Relaxed structures from a DFT study of Fe on Ti's site in TiO2 (I41/amd)

They can include metastable forms, forms that only their symmetry keeps from distorting, and reference structures, such as a clean host or a free molecule. Many lattices were held, and may come from another functional. Learned potentials proposed many of the starting structures, and made any amorphous part.

A supercell with the defect (1 Fe, 108 O and 53 Ti atoms, charge -2, net moment 4 μB), relaxed in HSE06:
162
Lattice="-3.7775 7.5551 9.5809 -7.5551 3.7775 -9.5809 -13.2214 -1.8888 4.7904" pbc="T T T"
O -15.137 2.832 -6.4
O -11.382 2.833 -6.359
O -7.556 2.833 -6.274
Ti -13.217 2.83 -5.982
Ti -9.416 2.831 -5.997
Ti -5.706 2.834 -5.999
O -13.248 4.725 -5.566
O -9.463 4.726 -5.566
O -16.987 2.843 -4.01
O -13.229 2.834 -3.996
O -9.455 2.836 -3.983
O -5.649 2.835 -3.981
O -9.431 6.61 -4.015
Ti -17.005 4.722 -3.596
Ti -13.226 4.716 -3.592
Ti -9.447 4.705 -3.598
O -15.115 4.736 -3.174
O -11.336 4.73 -3.188
O -7.55 4.725 -3.178
O -16.955 0.944 -1.57
O -13.202 0.935 -1.607
O -9.434 0.934 -1.613
O -5.661 0.94 -1.61
O -1.893 0.964 -1.62
O -20.776 4.709 -1.621
O -16.999 4.718 -1.615
O -13.227 4.704 -1.621
O -9.438 4.703 -1.622
O -5.664 4.725 -1.613
O -13.228 8.48 -1.624
O -9.441 8.477 -1.625
Ti -15.126 0.945 -1.189
Ti -11.336 0.948 -1.197
Ti -7.557 0.942 -1.203
Ti -3.775 0.938 -1.195
Ti -18.897 4.723 -1.201
Ti -15.115 4.726 -1.198
Ti -11.334 4.737 -1.206
Ti -7.556 4.725 -1.204
Ti -11.333 8.537 -1.187
O -11.333 10.389 -0.911
O -18.869 2.839 -0.771
O -15.092 2.839 -0.774
O -11.322 2.814 -0.789
O -7.546 2.83 -0.783
O -3.772 2.839 -0.781
O -18.886 6.61 -0.781
O -15.106 6.61 -0.78
O -11.332 6.567 -0.826
O -7.559 6.606 -0.781
O -11.332 8.412 0.717
O -15.119 0.948 0.793
O -11.329 0.938 0.779
O -7.561 0.943 0.779
O -3.796 0.954 0.781
O -18.895 4.727 0.779
O -15.124 4.727 0.779
O -11.331 4.7 0.761
O -7.551 4.718 0.775
O -15.133 8.493 0.779
Ti -18.882 2.823 1.194
Ti -15.104 2.838 1.197
Ti -11.329 2.846 1.181
Ti -7.554 2.831 1.193
Ti -3.774 2.83 1.198
Ti -22.674 6.6 1.196
Ti -18.894 6.605 1.199
Ti -15.11 6.616 1.201
Ti -11.333 6.637 1.167
Ti -7.555 6.611 1.197
Ti -15.089 10.389 1.23
Fe -11.336 10.392 1.198
O -16.999 2.844 1.617
O -13.222 2.841 1.601
O -9.44 2.83 1.609
O -5.67 2.837 1.617
O -20.776 6.618 1.616
O -17.007 6.61 1.622
O -13.231 6.598 1.615
O -9.434 6.595 1.616
O -13.315 10.387 1.677
O -11.334 -0.925 3.166
O -7.559 2.838 3.171
O -3.783 2.828 3.176
O -15.114 2.86 3.17
O -11.326 2.861 3.164
O -18.894 6.607 3.178
O -15.118 6.622 3.177
O -11.33 6.632 3.169
O -7.55 6.614 3.176
Ti -13.219 -0.975 3.602
Ti -9.448 -0.951 3.596
Ti -16.998 2.838 3.592
Ti -13.218 2.828 3.586
Ti -9.45 2.836 3.589
Ti -5.671 2.833 3.593
Ti -1.882 2.831 3.59
Ti -20.783 6.621 3.597
Ti -17.002 6.617 3.596
Ti -13.215 6.614 3.59
Ti -9.453 6.616 3.588
Ti -5.67 6.612 3.599
O -13.22 0.995 3.963
O -9.456 0.952 4.009
O -17.004 4.726 4.015
O -13.22 4.75 4.005
O -9.44 4.728 4.008
O -5.669 4.72 4.008
O -20.797 8.497 4.017
O -17.026 8.493 4.021
O -13.241 8.501 4.019
O -9.421 8.496 4.02
O -13.221 -0.851 5.508
O -17.003 2.837 5.569
O -9.442 2.841 5.563
O -5.677 2.833 5.568
O -13.22 2.863 5.551
O -20.76 6.601 5.57
O -16.996 6.607 5.577
O -13.213 6.618 5.573
O -9.451 6.609 5.57
O -5.669 6.606 5.573
Ti -13.222 0.925 5.955
Ti -16.997 4.721 5.993
Ti -13.219 4.719 5.978
Ti -9.438 4.728 5.987
Ti -5.656 4.716 5.991
Ti -20.802 8.499 6.02
Ti -17.011 8.496 6.005
Ti -13.226 8.501 5.988
Ti -9.432 8.508 5.989
O -15.119 0.963 6.405
O -11.326 0.968 6.407
O -18.884 4.718 6.411
O -15.109 4.728 6.407
O -11.331 4.727 6.408
O -7.56 4.73 6.406
O -3.779 4.705 6.376
O -18.866 8.498 6.425
O -15.104 8.496 6.406
O -11.326 8.505 6.408
O -7.555 8.487 6.41
O -22.578 8.498 6.469
O -16.996 4.713 7.968
O -13.219 4.716 7.966
O -9.443 4.72 7.966
Ti -15.107 4.724 8.389
Ti -11.336 4.726 8.384
Ti -7.555 4.731 8.387
O -15.105 2.828 8.796
O -18.868 6.604 8.808
O -15.099 6.601 8.799
O -11.327 6.608 8.801
O -7.541 6.611 8.806
O -15.115 4.715 10.359
O -11.338 4.72 10.358
Ti -18.87 6.614 10.783
Ti -15.111 6.615 10.778
Ti -11.329 6.609 10.789
O -17.002 6.621 11.168
O -13.228 6.603 11.194
O -9.473 6.61 11.215
